Relaxed structures: Pnma Nb2C(100) on Pnma Ni2Si(001)

6 cells of Nb2C(100) on 5 of Ni2Si(001), with [001] along [100]; the film is strained by −0.2% and −1.0% in the plane and +0.6% along its normal. The learned potential PET-MAD placed the film on the substrate, for up to three pairs of terminations. DFT then relaxed up to 6 Å on each side of the interface, with the rest of the substrate held and the rest of the film rigid, and the same atoms of each slab alone.

The strained slab of Pnma Nb2C(100) alone (36 C and 72 Nb atoms), relaxed in r2SCAN+rVV10:
108
Lattice="0 4.9128 0 -18.4899 0 0 0 0 28" pbc="T T F"
Nb -16.096 4.803 6.439
Nb -13.014 4.803 6.439
Nb -9.932 4.803 6.439
Nb -6.851 4.803 6.439
Nb -3.769 4.803 6.439
Nb -0.687 4.803 6.439
C -17.637 1.161 7.045
C -14.555 1.161 7.045
C -11.473 1.16 7.045
C -8.392 1.16 7.045
C -5.31 1.16 7.045
C -2.228 1.161 7.045
Nb -16.096 2.401 7.924
Nb -13.014 2.401 7.924
Nb -9.932 2.401 7.924
Nb -6.851 2.401 7.925
Nb -3.769 2.401 7.924
Nb -0.688 2.401 7.924
Nb -17.637 4.848 9.032
Nb -14.556 4.848 9.032
Nb -11.474 4.848 9.032
Nb -8.392 4.848 9.032
Nb -5.311 4.848 9.032
Nb -2.229 4.848 9.032
C -16.096 3.572 9.872
C -13.015 3.571 9.872
C -9.933 3.571 9.872
C -6.851 3.571 9.872
C -3.77 3.571 9.872
C -0.688 3.572 9.872
Nb -17.637 2.316 10.725
Nb -14.556 2.316 10.725
Nb -11.474 2.316 10.725
Nb -8.392 2.316 10.725
Nb -5.311 2.316 10.725
Nb -2.229 2.316 10.725
Nb -16.096 4.738 11.753
Nb -13.015 4.738 11.753
Nb -9.933 4.738 11.753
Nb -6.851 4.738 11.753
Nb -3.77 4.738 11.753
Nb -0.688 4.738 11.753
C -17.637 3.47 12.612
C -14.556 3.47 12.612
C -11.474 3.47 12.612
C -8.392 3.47 12.612
C -5.311 3.47 12.612
C -2.229 3.47 12.612
Nb -16.097 2.209 13.485
Nb -13.015 2.209 13.485
Nb -9.933 2.209 13.485
Nb -6.852 2.209 13.485
Nb -3.77 2.209 13.485
Nb -0.688 2.209 13.485
Nb -17.637 4.666 14.514
Nb -14.555 4.666 14.514
Nb -11.474 4.666 14.514
Nb -8.392 4.666 14.514
Nb -5.31 4.666 14.514
Nb -2.229 4.666 14.514
C -16.096 1.013 15.386
C -13.015 1.013 15.386
C -9.933 1.013 15.386
C -6.851 1.013 15.386
C -3.77 1.013 15.386
C -0.688 1.013 15.386
Nb -17.637 2.282 16.245
Nb -14.556 2.282 16.245
Nb -11.474 2.282 16.245
Nb -8.393 2.282 16.245
Nb -5.311 2.282 16.245
Nb -2.229 2.282 16.245
Nb -16.096 4.748 17.269
Nb -13.015 4.748 17.269
Nb -9.933 4.748 17.269
Nb -6.851 4.748 17.269
Nb -3.77 4.748 17.269
Nb -0.688 4.748 17.269
C -17.637 1.088 18.102
C -14.555 1.088 18.102
C -11.473 1.088 18.102
C -8.392 1.088 18.102
C -5.31 1.088 18.102
C -2.228 1.088 18.102
Nb -16.095 2.36 18.933
Nb -13.013 2.36 18.933
Nb -9.931 2.36 18.933
Nb -6.85 2.36 18.933
Nb -3.768 2.36 18.933
Nb -0.686 2.36 18.933
Nb -17.633 4.866 20.033
Nb -14.552 4.866 20.033
Nb -11.47 4.866 20.033
Nb -8.388 4.866 20.033
Nb -5.307 4.866 20.033
Nb -2.225 4.866 20.033
C -16.093 3.599 20.909
C -13.011 3.599 20.909
C -9.93 3.599 20.909
C -6.848 3.599 20.909
C -3.766 3.599 20.909
C -0.685 3.599 20.909
Nb -17.635 2.343 21.492
Nb -14.554 2.343 21.492
Nb -11.472 2.343 21.492
Nb -8.39 2.343 21.492
Nb -5.309 2.343 21.492
Nb -2.227 2.343 21.492

The interface (36 C, 72 Nb, 80 Ni and 40 Si atoms), relaxed in r2SCAN+rVV10:
228
Lattice="0 4.9128 0 -18.4899 0 0 0 0 43.2" pbc="T T F"
Ni -17.567 4.707 6.881
Ni -13.869 4.707 6.881
Ni -10.171 4.707 6.881
Ni -6.473 4.707 6.881
Ni -2.775 4.707 6.881
Si -15.717 0.964 7.365
Si -12.019 0.964 7.365
Si -8.322 0.964 7.365
Si -4.623 0.964 7.365
Si -0.926 0.964 7.365
Ni -15.719 3.278 7.744
Ni -12.021 3.278 7.744
Ni -8.323 3.278 7.744
Ni -4.625 3.278 7.744
Ni -0.927 3.278 7.744
Ni -17.567 1.688 8.538
Ni -13.869 1.688 8.538
Ni -10.171 1.688 8.538
Ni -6.473 1.688 8.538
Ni -2.775 1.688 8.538
Si -17.566 3.917 8.964
Si -13.868 3.917 8.964
Si -10.17 3.917 8.964
Si -6.472 3.917 8.964
Si -2.774 3.917 8.964
Ni -15.719 0.258 9.653
Ni -12.021 0.258 9.653
Ni -8.323 0.258 9.653
Ni -4.625 0.258 9.653
Ni -0.927 0.258 9.653
Ni -15.717 2.707 10.205
Ni -12.019 2.707 10.205
Ni -8.322 2.707 10.205
Ni -4.624 2.707 10.205
Ni -0.926 2.707 10.205
Si -17.566 1.476 10.843
Si -13.868 1.476 10.843
Si -10.17 1.476 10.843
Si -6.472 1.476 10.843
Si -2.774 1.476 10.843
Ni -17.567 4.104 11.237
Ni -13.869 4.104 11.237
Ni -10.171 4.104 11.237
Ni -6.473 4.104 11.237
Ni -2.775 4.104 11.237
Ni -15.716 0.84 12.07
Ni -12.018 0.84 12.07
Ni -8.32 0.84 12.07
Ni -4.622 0.84 12.07
Ni -0.924 0.84 12.07
Si -15.716 3.483 12.45
Si -12.018 3.483 12.45
Si -8.32 3.483 12.45
Si -4.622 3.483 12.45
Si -0.924 3.483 12.45
Ni -17.565 2.246 13.097
Ni -13.867 2.246 13.097
Ni -10.169 2.246 13.097
Ni -6.471 2.246 13.097
Ni -2.773 2.246 13.097
Ni -17.565 4.702 13.704
Ni -13.867 4.702 13.704
Ni -10.169 4.702 13.704
Ni -6.471 4.702 13.704
Ni -2.773 4.702 13.704
Si -15.716 1.026 14.351
Si -12.018 1.026 14.351
Si -8.32 1.026 14.351
Si -4.622 1.026 14.351
Si -0.924 1.026 14.351
Ni -15.712 3.285 14.721
Ni -12.021 3.293 14.736
Ni -8.331 3.286 14.718
Ni -4.631 3.299 14.692
Ni -0.921 3.298 14.693
Ni -17.557 1.59 15.578
Ni -13.862 1.58 15.581
Ni -10.182 1.581 15.584
Ni -6.485 1.598 15.574
Ni -2.776 1.609 15.576
Si -2.78 3.877 15.942
Si -17.562 3.849 15.97
Si -13.868 3.832 16.018
Si -10.18 3.833 16.018
Si -6.485 3.855 15.971
Ni -15.723 0.147 16.535
Ni -8.324 0.153 16.534
Ni -4.635 0.196 16.547
Ni -12.022 0.135 16.591
Ni -0.928 0.187 16.551
Ni -4.663 2.663 17.069
Ni -0.898 2.651 17.068
Ni -15.678 2.599 17.194
Ni -12.035 2.567 17.211
Ni -8.382 2.61 17.18
Si -13.835 1.261 17.863
Si -10.234 1.284 17.874
Si -17.52 1.454 17.903
Si -6.538 1.472 17.893
Si -2.783 1.591 17.885
Ni -17.603 4.038 18.313
Ni -6.462 4.063 18.322
Ni -2.799 4.224 18.271
Ni -13.845 3.866 18.387
Ni -10.222 3.875 18.392
Ni -15.699 0.615 18.942
Ni -8.37 0.645 18.932
Ni -4.658 0.907 18.933
Ni -0.916 0.895 18.94
Ni -12.034 0.647 19.122
Si -4.559 3.241 19.225
Si -1.036 3.256 19.212
Si -15.852 3.119 19.485
Si -8.229 3.119 19.454
Si -12.04 3.009 19.634
Ni -14.078 2.004 20.17
Ni -9.991 2.025 20.209
Ni -2.8 2.449 20.413
Ni -17.954 2.487 20.508
Ni -6.173 2.504 20.505
Nb -16.81 0.024 21.111
Nb -7.368 0.037 21.123
Nb -4.361 0.075 21.184
Nb -1.341 0.061 21.184
Nb -13.662 4.595 21.17
Nb -10.503 4.618 21.177
C -15.112 1.093 21.905
C -9.06 1.111 21.916
C -12.089 0.885 22.027
C -18.245 1.272 22.008
C -5.934 1.288 22.011
C -2.842 1.301 22.02
Nb -13.549 2.253 22.84
Nb -10.64 2.265 22.843
Nb -16.576 2.438 22.801
Nb -7.596 2.453 22.801
Nb -4.402 2.516 22.843
Nb -1.274 2.51 22.846
Nb -18.243 0.05 23.878
Nb -5.935 0.057 23.881
Nb -2.845 0.063 23.903
Nb -12.09 4.753 23.931
Nb -15.186 4.854 23.874
Nb -8.995 4.865 23.875
C -13.63 1.187 24.718
C -10.553 1.193 24.719
C -16.689 1.284 24.706
C -7.49 1.293 24.706
C -4.399 1.331 24.721
C -1.29 1.327 24.721
Nb -15.14 2.524 25.577
Nb -12.093 2.458 25.624
Nb -9.042 2.528 25.577
Nb -18.218 2.558 25.575
Nb -5.96 2.562 25.574
Nb -2.844 2.565 25.589
Nb -16.713 0.076 26.624
Nb -13.631 0.076 26.624
Nb -10.549 0.076 26.624
Nb -7.468 0.076 26.624
Nb -4.386 0.076 26.624
Nb -1.304 0.076 26.624
C -18.253 3.729 27.496
C -15.172 3.729 27.496
C -12.09 3.729 27.496
C -9.009 3.729 27.496
C -5.927 3.729 27.496
C -2.845 3.729 27.496
Nb -16.713 2.46 28.355
Nb -13.631 2.46 28.355
Nb -10.549 2.46 28.355
Nb -7.468 2.46 28.355
Nb -4.386 2.46 28.355
Nb -1.304 2.46 28.355
Nb -18.253 4.892 29.37
Nb -15.172 4.892 29.37
Nb -12.09 4.892 29.37
Nb -9.008 4.892 29.37
Nb -5.927 4.892 29.37
Nb -2.845 4.892 29.37
C -16.713 3.624 30.229
C -13.631 3.624 30.229
C -10.549 3.624 30.229
C -7.468 3.624 30.229
C -4.386 3.624 30.229
C -1.304 3.624 30.229
Nb -18.254 2.364 31.102
Nb -15.172 2.364 31.102
Nb -12.09 2.364 31.102
Nb -9.009 2.364 31.102
Nb -5.927 2.364 31.102
Nb -2.845 2.364 31.102
Nb -16.713 4.82 32.131
Nb -13.631 4.82 32.131
Nb -10.549 4.82 32.131
Nb -7.468 4.82 32.131
Nb -4.386 4.82 32.131
Nb -1.304 4.82 32.131
C -18.255 1.159 32.996
C -15.173 1.159 32.996
C -12.091 1.159 32.996
C -9.01 1.159 32.996
C -5.928 1.159 32.996
C -2.846 1.159 32.996
Nb -16.713 2.466 33.796
Nb -13.631 2.466 33.796
Nb -10.549 2.466 33.796
Nb -7.468 2.466 33.796
Nb -4.386 2.466 33.796
Nb -1.304 2.466 33.796
Nb -18.254 0.039 34.887
Nb -15.172 0.039 34.887
Nb -12.09 0.039 34.887
Nb -9.009 0.039 34.887
Nb -5.927 0.039 34.887
Nb -2.845 0.039 34.887
C -16.712 1.274 35.763
C -13.631 1.274 35.763
C -10.549 1.274 35.763
C -7.467 1.274 35.763
C -4.386 1.274 35.763
C -1.304 1.274 35.763
Nb -18.251 2.538 36.361
Nb -15.169 2.538 36.361
Nb -12.088 2.538 36.361
Nb -9.006 2.538 36.361
Nb -5.925 2.538 36.361
Nb -2.843 2.538 36.361

The strained slab of Pnma Nb2C(100) alone (36 C and 72 Nb atoms), relaxed in r2SCAN+rVV10:
108
Lattice="0 4.9128 0 -18.4899 0 0 0 0 28" pbc="T T F"
Nb -16.754 4.71 6.457
Nb -13.672 4.711 6.457
Nb -10.59 4.711 6.457
Nb -7.509 4.711 6.457
Nb -4.427 4.71 6.457
Nb -1.345 4.711 6.457
C -18.294 1.067 7.051
C -15.213 1.067 7.051
C -12.131 1.067 7.051
C -9.05 1.067 7.051
C -5.968 1.067 7.051
C -2.886 1.067 7.051
Nb -16.754 2.298 7.947
Nb -13.672 2.298 7.947
Nb -10.59 2.298 7.947
Nb -7.509 2.298 7.947
Nb -4.427 2.298 7.947
Nb -1.345 2.298 7.947
Nb -18.295 4.814 9.036
Nb -15.213 4.814 9.036
Nb -12.131 4.814 9.036
Nb -9.05 4.814 9.036
Nb -5.968 4.814 9.036
Nb -2.886 4.814 9.036
C -16.754 1.203 9.861
C -13.672 1.203 9.861
C -10.591 1.203 9.861
C -7.509 1.203 9.861
C -4.427 1.203 9.861
C -1.346 1.203 9.861
Nb -18.295 2.46 10.723
Nb -15.213 2.46 10.723
Nb -12.131 2.46 10.723
Nb -9.05 2.46 10.723
Nb -5.968 2.46 10.723
Nb -2.886 2.46 10.723
Nb -16.754 0.002 11.761
Nb -13.672 0.002 11.761
Nb -10.591 0.002 11.761
Nb -7.509 0.002 11.761
Nb -4.427 0.002 11.761
Nb -1.346 0.002 11.761
C -18.295 3.655 12.633
C -15.213 3.655 12.633
C -12.131 3.655 12.633
C -9.05 3.655 12.633
C -5.968 3.655 12.633
C -2.886 3.655 12.633
Nb -16.754 2.386 13.493
Nb -13.672 2.386 13.493
Nb -10.591 2.386 13.493
Nb -7.509 2.386 13.493
Nb -4.427 2.386 13.493
Nb -1.346 2.386 13.493
Nb -18.295 4.818 14.508
Nb -15.213 4.818 14.508
Nb -12.131 4.818 14.508
Nb -9.05 4.818 14.508
Nb -5.968 4.818 14.508
Nb -2.886 4.818 14.508
C -16.754 3.55 15.367
C -13.672 3.55 15.367
C -10.591 3.55 15.367
C -7.509 3.55 15.367
C -4.427 3.55 15.367
C -1.346 3.55 15.367
Nb -18.295 2.289 16.239
Nb -15.213 2.289 16.239
Nb -12.132 2.289 16.239
Nb -9.05 2.289 16.239
Nb -5.968 2.289 16.239
Nb -2.887 2.289 16.239
Nb -16.754 4.746 17.268
Nb -13.672 4.746 17.268
Nb -10.591 4.746 17.268
Nb -7.509 4.746 17.268
Nb -4.427 4.746 17.268
Nb -1.346 4.746 17.268
C -18.296 1.085 18.133
C -15.214 1.085 18.133
C -12.132 1.085 18.133
C -9.051 1.085 18.133
C -5.969 1.085 18.133
C -2.888 1.085 18.133
Nb -16.754 2.392 18.934
Nb -13.672 2.392 18.934
Nb -10.591 2.392 18.934
Nb -7.509 2.392 18.934
Nb -4.427 2.392 18.934
Nb -1.346 2.392 18.934
Nb -18.295 4.877 20.024
Nb -15.213 4.877 20.024
Nb -12.132 4.877 20.024
Nb -9.05 4.877 20.024
Nb -5.968 4.877 20.024
Nb -2.886 4.877 20.024
C -16.754 1.2 20.9
C -13.672 1.2 20.9
C -10.59 1.2 20.9
C -7.509 1.2 20.9
C -4.427 1.2 20.9
C -1.345 1.2 20.9
Nb -18.292 2.463 21.498
Nb -15.211 2.463 21.498
Nb -12.129 2.463 21.498
Nb -9.047 2.463 21.498
Nb -5.966 2.463 21.498
Nb -2.884 2.463 21.498

The interface (36 C, 72 Nb, 80 Ni and 40 Si atoms), relaxed in r2SCAN+rVV10:
228
Lattice="0 4.9128 0 -18.4899 0 0 0 0 43.2" pbc="T T F"
Ni -17.565 1.605 6.92
Ni -13.867 1.605 6.92
Ni -10.169 1.605 6.92
Ni -6.471 1.605 6.92
Ni -2.773 1.605 6.92
Si -17.565 3.96 7.129
Si -13.867 3.96 7.129
Si -10.169 3.96 7.129
Si -6.471 3.96 7.129
Si -2.773 3.96 7.129
Ni -15.717 0.251 7.858
Ni -12.019 0.251 7.858
Ni -8.322 0.251 7.858
Ni -4.624 0.251 7.858
Ni -0.926 0.251 7.858
Ni -15.717 2.745 8.222
Ni -12.019 2.745 8.222
Ni -8.321 2.745 8.222
Ni -4.623 2.745 8.222
Ni -0.925 2.745 8.222
Si -17.564 1.534 9.088
Si -13.866 1.534 9.088
Si -10.168 1.534 9.088
Si -6.47 1.534 9.088
Si -2.772 1.534 9.088
Ni -17.566 4.099 9.428
Ni -13.868 4.099 9.428
Ni -10.17 4.099 9.428
Ni -6.472 4.099 9.428
Ni -2.774 4.099 9.428
Ni -15.715 0.856 10.26
Ni -12.017 0.856 10.26
Ni -8.319 0.856 10.26
Ni -4.621 0.856 10.26
Ni -0.923 0.856 10.26
Si -15.715 3.449 10.591
Si -12.017 3.449 10.591
Si -8.319 3.449 10.591
Si -4.621 3.449 10.591
Si -0.923 3.449 10.591
Ni -17.565 2.253 11.313
Ni -13.867 2.253 11.313
Ni -10.169 2.253 11.313
Ni -6.471 2.253 11.313
Ni -2.773 2.253 11.313
Ni -17.565 4.702 11.875
Ni -13.867 4.702 11.875
Ni -10.169 4.702 11.875
Ni -6.471 4.702 11.875
Ni -2.773 4.702 11.875
Si -15.716 1.026 12.522
Si -12.018 1.026 12.522
Si -8.32 1.026 12.522
Si -4.622 1.026 12.522
Si -0.924 1.026 12.522
Ni -15.716 3.296 12.902
Ni -12.018 3.296 12.902
Ni -8.32 3.296 12.902
Ni -4.622 3.296 12.902
Ni -0.924 3.296 12.902
Ni -17.565 1.616 13.739
Ni -13.867 1.616 13.739
Ni -10.169 1.616 13.739
Ni -6.471 1.616 13.739
Ni -2.773 1.616 13.739
Si -17.565 3.886 14.119
Si -13.867 3.886 14.119
Si -10.169 3.886 14.119
Si -6.471 3.886 14.119
Si -2.773 3.886 14.119
Ni -4.628 0.201 14.748
Ni -0.92 0.201 14.748
Ni -15.716 0.221 14.773
Ni -12.02 0.218 14.751
Ni -8.319 0.215 14.755
Ni -4.637 2.644 15.364
Ni -0.904 2.643 15.367
Ni -15.711 2.686 15.395
Ni -12.028 2.684 15.375
Ni -8.329 2.679 15.389
Si -17.538 1.405 16.019
Si -13.874 1.441 16.021
Si -10.183 1.45 16.035
Si -6.486 1.402 16.008
Si -2.772 1.412 16.023
Ni -2.773 4.038 16.346
Ni -17.535 4.075 16.413
Ni -13.869 4.07 16.401
Ni -10.174 4.071 16.384
Ni -6.503 4.063 16.41
Ni -4.636 0.782 17.222
Ni -0.907 0.784 17.219
Ni -12.039 0.902 17.204
Ni -8.356 0.866 17.215
Ni -15.67 0.894 17.273
Si -4.613 3.427 17.58
Si -0.934 3.432 17.581
Si -12.018 3.524 17.702
Si -15.68 3.499 17.756
Si -8.376 3.506 17.772
Ni -17.569 2.27 18.191
Ni -6.491 2.261 18.185
Ni -2.768 2.058 18.286
Ni -10.206 2.256 18.35
Ni -13.831 2.293 18.375
Ni -2.76 4.56 18.737
Ni -10.274 4.698 18.729
Ni -13.791 4.713 18.793
Ni -17.342 4.714 18.888
Ni -6.643 4.692 18.879
Si -4.615 0.787 19.546
Si -0.892 0.785 19.543
Si -12.157 1.136 19.502
Si -8.481 1.085 19.483
Si -15.432 1.103 19.62
Ni -4.515 3.024 19.785
Ni -1.005 3.02 19.793
Ni -17.343 1.724 20.489
Ni -6.649 1.709 20.498
Ni -10.362 1.105 20.745
Nb -15.073 3.638 20.831
Nb -11.974 3.6 20.767
Nb -8.91 3.627 20.83
Nb -2.751 4.292 21.279
Nb -18.027 4.223 21.356
Nb -5.956 4.215 21.361
C -13.567 2.599 21.863
C -10.408 2.623 21.944
C -4.263 2.977 21.923
C -1.222 2.981 21.922
C -16.656 2.745 21.985
C -7.321 2.742 21.995
Nb -15.161 1.365 22.618
Nb -12.045 1.43 22.744
Nb -8.76 1.397 22.755
Nb -2.739 1.715 22.832
Nb -18.279 1.633 22.929
Nb -5.679 1.623 22.924
Nb -13.54 3.93 23.752
Nb -10.448 3.921 23.765
Nb -16.608 3.965 23.88
Nb -7.363 3.976 23.887
Nb -4.275 4.07 23.915
Nb -1.209 4.072 23.912
C -15.057 0.312 24.654
C -11.991 0.274 24.654
C -8.927 0.308 24.688
C -2.741 0.432 24.743
C -18.137 0.374 24.751
C -5.833 0.376 24.758
Nb -13.529 1.58 25.503
Nb -10.462 1.579 25.513
Nb -16.572 1.6 25.56
Nb -7.393 1.606 25.578
Nb -4.28 1.649 25.614
Nb -1.202 1.649 25.614
Nb -18.152 4.098 26.587
Nb -15.07 4.098 26.587
Nb -11.989 4.098 26.587
Nb -8.907 4.098 26.587
Nb -5.825 4.098 26.587
Nb -2.744 4.098 26.587
C -16.611 0.453 27.446
C -13.53 0.453 27.446
C -10.448 0.453 27.446
C -7.366 0.453 27.446
C -4.285 0.453 27.446
C -1.203 0.453 27.446
Nb -18.152 1.714 28.319
Nb -15.071 1.714 28.319
Nb -11.989 1.714 28.319
Nb -8.907 1.714 28.319
Nb -5.826 1.714 28.319
Nb -2.744 1.714 28.319
Nb -16.611 4.17 29.348
Nb -13.529 4.17 29.348
Nb -10.448 4.17 29.348
Nb -7.366 4.17 29.348
Nb -4.285 4.17 29.348
Nb -1.203 4.17 29.348
C -18.152 2.91 30.22
C -15.07 2.91 30.22
C -11.989 2.91 30.22
C -8.907 2.91 30.22
C -5.825 2.91 30.22
C -2.744 2.91 30.22
Nb -16.611 1.641 31.08
Nb -13.53 1.641 31.08
Nb -10.448 1.641 31.08
Nb -7.367 1.641 31.08
Nb -4.285 1.641 31.08
Nb -1.203 1.641 31.08
Nb -18.152 4.088 32.104
Nb -15.07 4.088 32.104
Nb -11.989 4.088 32.104
Nb -8.907 4.088 32.104
Nb -5.825 4.088 32.104
Nb -2.744 4.088 32.104
C -16.611 2.835 32.936
C -13.529 2.835 32.936
C -10.447 2.835 32.936
C -7.366 2.835 32.936
C -4.284 2.835 32.936
C -1.202 2.835 32.936
Nb -18.15 1.564 33.767
Nb -15.069 1.564 33.767
Nb -11.987 1.564 33.767
Nb -8.905 1.564 33.767
Nb -5.824 1.564 33.767
Nb -2.742 1.564 33.767
Nb -16.607 3.97 34.867
Nb -13.526 3.97 34.867
Nb -10.444 3.97 34.867
Nb -7.362 3.97 34.867
Nb -4.281 3.97 34.867
Nb -1.199 3.97 34.867
C -18.148 0.325 35.743
C -15.067 0.325 35.743
C -11.985 0.325 35.743
C -8.904 0.325 35.743
C -5.822 0.325 35.743
C -2.74 0.325 35.743
Nb -16.61 1.581 36.326
Nb -13.528 1.581 36.326
Nb -10.446 1.581 36.326
Nb -7.364 1.581 36.326
Nb -4.283 1.581 36.326
Nb -1.201 1.581 36.326
